Relaxed surfaces of MoTiN2 (Pmm2)

Miller indices refer to the conventional cell with roughly a = 2.9 Å, b = 2.8 Å, c = 5.0 Å. A slab's termination, or an adsorbate's site, needn't be the most stable one. Unless it was free, the lattice is the bulk crystal's, which may come from another functional.

A (001) slab (3 Mo, 6 N and 3 Ti atoms), relaxed in r2SCAN with the first 4 atoms held:
12
Lattice="2.7662 0 0 0 2.8611 0 0 0 27.8731" pbc="T T F"
Mo 0 0 12.288
N 1.383 1.431 13.143
Ti 0 1.431 14.775
N 1.383 0 15.585
Mo 0 0 7.387
N 1.383 1.431 8.203
Ti 0 1.431 9.832
N 1.383 0 10.655
Mo 0 0 17.219
N 1.383 1.431 18.06
Ti 0 1.431 19.912
N 1.383 0 20.366

A (101) slab (6 Mo, 12 N and 6 Ti atoms), relaxed in r2SCAN with the first 8 atoms held:
24
Lattice="2.7662 0 0 0 5.7068 0 0 0 27.9094" pbc="T T F"
N 1.383 2.865 12.301
N 1.383 5.695 12.314
Mo 0 1.446 13.123
Ti 0 4.283 13.133
N 1.383 1.423 14.79
N 1.383 4.3 14.777
Ti 0 0.011 15.608
Mo 0 2.88 15.599
N 1.383 2.881 7.538
N 1.383 5.68 7.511
Ti 0 1.415 8.096
Mo 0 4.289 8.131
N 1.383 1.424 9.82
N 1.383 4.27 9.851
Mo 0 0.009 10.637
Ti 0 2.845 10.655
N 1.383 0.023 17.26
N 1.383 2.875 17.265
Ti 0 1.453 18.077
Mo 0 4.323 18.089
N 1.383 1.509 19.727
N 1.383 4.302 19.806
Mo 0 0.093 20.514
Ti 0 2.876 20.487

A (013) slab (8 Mo, 16 N and 8 Ti atoms), relaxed in r2SCAN with the first 12 atoms held:
32
Lattice="2.8611 0 0 0 9.6566 0 0 0 25.3245" pbc="T T F"
N 0 0.491 10.891
Ti 1.431 8.544 10.902
Mo 0 2.518 11.593
N 1.431 4.144 11.621
Ti 1.431 6.167 12.317
N 0 7.77 12.306
Mo 0 0.141 13.008
N 1.431 1.767 13.036
Ti 1.431 3.79 13.731
N 0 5.393 13.72
Mo 0 7.42 14.422
N 1.431 9.046 14.45
Mo 0 0.166 7.444
N 1.431 1.614 7.462
Ti 1.431 3.699 8.124
N 0 5.089 8.125
Mo 0 7.275 8.699
N 1.431 8.884 8.791
Ti 1.431 1.268 9.509
N 0 2.887 9.51
Mo 0 4.896 10.177
N 1.431 6.527 10.171
Ti 1.431 1.388 15.142
N 0 3.016 15.163
Mo 0 5.021 15.827
N 1.431 6.674 15.824
N 0 0.694 16.519
Ti 1.431 8.753 16.631
Mo 0 2.656 17.169
N 1.431 4.314 17.299
Ti 1.431 6.379 17.818
N 0 7.669 17.865

A (100) slab (10 Mo, 20 N and 10 Ti atoms), relaxed in r2SCAN:
40
Lattice="2.7662 0 0 0 9.8756 0 0 0 29.0055" pbc="T T F"
Mo 0 0.062 7.487
N 1.383 1.487 7.485
Ti 0 2.51 8.738
Ti 0 7.485 8.841
N 1.383 9.009 8.818
N 1.383 4.052 8.909
Mo 0 0.028 10.243
N 1.383 1.656 10.218
Mo 0 4.905 10.155
N 1.383 6.596 10.154
Ti 0 2.472 11.648
Ti 0 7.404 11.631
N 1.383 4.107 11.656
N 1.383 9.044 11.662
Mo 0 0.02 13.093
N 1.383 1.662 13.08
Mo 0 4.96 13.051
N 1.383 6.602 13.055
Ti 0 2.472 14.51
N 1.383 4.103 14.494
Ti 0 7.41 14.496
N 1.383 9.04 14.511
Mo 0 4.958 15.913
N 1.383 6.599 15.925
Mo 0 0.022 15.955
N 1.383 1.664 15.95
N 1.383 4.106 17.344
N 1.383 9.045 17.35
Ti 0 2.466 17.374
Ti 0 7.41 17.357
Mo 0 4.966 18.762
N 1.383 6.594 18.787
N 1.383 1.658 18.851
Mo 0 9.843 18.85
N 1.383 8.99 20.097
Ti 0 2.547 20.165
N 1.383 4.071 20.187
Ti 0 7.448 20.267
Mo 0 4.999 21.518
N 1.383 6.425 21.52

A (102) slab (7 Mo, 14 N and 7 Ti atoms), relaxed in r2SCAN with the first 10 atoms held:
28
Lattice="2.7662 0 0 0 7.5581 0 0 0 27.1507" pbc="T T F"
Mo 0 0.009 11.375
N 1.383 3.246 12.003
Ti 0 4.859 12.324
N 1.383 0.533 12.958
Mo 0 2.175 13.245
N 1.383 5.413 13.872
Ti 0 7.025 14.193
N 1.383 2.699 14.827
Mo 0 4.341 15.114
N 1.383 0.02 15.741
N 1.383 1.715 7.515
Mo 0 3.115 7.723
N 1.383 6.503 8.41
Ti 0 0.47 8.546
N 1.383 3.79 9.217
Mo 0 5.441 9.487
N 1.383 1.073 10.139
Ti 0 2.697 10.452
N 1.383 5.922 11.102
Ti 0 1.644 16.08
N 1.383 4.868 16.682
Mo 0 6.507 16.962
N 1.383 2.215 17.698
Ti 0 3.849 17.976
N 1.383 7.03 18.586
Mo 0 1.039 18.77
N 1.383 4.534 19.386
Ti 0 5.879 19.66

A (012) slab (7 Mo, 14 N and 7 Ti atoms), relaxed in r2SCAN with the first 12 atoms held:
28
Lattice="2.8611 0 0 0 7.4155 0 0 0 26.0683" pbc="T T F"
N 0 5.283 11.034
N 1.431 1.593 11.054
Mo 0 7.407 11.337
Ti 1.431 3.711 11.35
N 0 3.219 12.876
N 1.431 6.944 12.896
Ti 1.431 1.647 13.192
Mo 0 5.343 13.179
N 0 1.155 14.718
N 1.431 4.88 14.738
Mo 0 3.279 15.021
Ti 1.431 6.999 15.034
N 0 1.817 7.419
N 1.431 5.636 7.431
Ti 1.431 0.477 7.693
Mo 0 4.193 7.662
N 1.431 3.648 9.201
N 0 7.346 9.212
Mo 0 2.045 9.479
Ti 1.431 5.761 9.498
N 1.431 2.817 16.572
N 0 6.513 16.596
Mo 0 1.211 16.884
Ti 1.431 4.927 16.875
N 0 4.424 18.396
N 1.431 0.803 18.458
Ti 1.431 2.931 18.602
Mo 0 6.558 18.637
